Relaxed point defects in Lu2Zr11C12 (P-1)

Each is one defect in a periodic cell, named by the atoms that it adds and removes. Nearby atoms may have rearranged, and its site needn't be the most stable one. Unless it was free, the lattice is the bulk crystal's, which may come from another functional.

One interstitial H atom (C24HLu4Zr22), relaxed in r2SCAN with the lattice free:
51
Lattice="-5.2201 3.078 -6.4601 -5.9466 2.0709 -19.3863 -15.6671 -1.0131 -12.9202" pbc="T T T"
C -25.35 3.821 -35.742
Zr -23.096 3.727 -35.005
C -23.824 3.57 -32.765
Zr -21.582 3.544 -32.004
C -19.386 3.385 -31.3
C -22.348 3.171 -29.806
Zr -20.112 3.121 -29.049
C -17.876 3.069 -28.287
Zr -15.655 2.999 -27.559
C -20.834 2.863 -26.797
Zr -18.639 2.676 -26.097
C -16.407 2.675 -25.336
Zr -21.58 2.656 -24.589
Zr -14.11 2.656 -24.593
C -19.38 2.582 -23.824
C -11.911 2.577 -23.826
Zr -17.133 2.514 -23.095
C -14.866 2.419 -22.347
Zr -20.096 2.31 -21.71
Zr -12.619 2.317 -21.731
Zr -17.904 -0.079 -21.098
C -17.915 2.229 -20.893
C -10.45 2.235 -20.891
Lu -15.696 2.162 -20.128
Lu -8.206 2.165 -20.124
H -13.403 2.086 -19.357
Lu -18.6 2.007 -18.591
Lu -11.111 2.011 -18.587
C -16.356 1.938 -17.824
C -8.891 1.943 -17.822
Zr -14.187 1.855 -16.984
Zr -6.71 1.863 -17.005
C -11.941 1.754 -16.367
Zr -9.674 1.658 -15.619
C -14.895 1.595 -14.888
C -7.427 1.591 -14.891
Zr -12.696 1.516 -14.122
Zr -5.226 1.516 -14.126
C -10.4 1.498 -13.378
Zr -8.168 1.497 -12.617
C -5.973 1.309 -11.918
Zr -11.151 1.173 -11.155
Zr -3.682 1.173 -11.156
C -8.93 1.104 -10.428
Zr -6.695 1.052 -9.666
C -4.458 1.001 -8.909
C -7.42 0.787 -7.415
Zr -5.225 0.628 -6.711
C -2.982 0.602 -5.95
Zr -3.71 0.446 -3.709
C -1.456 0.351 -2.973
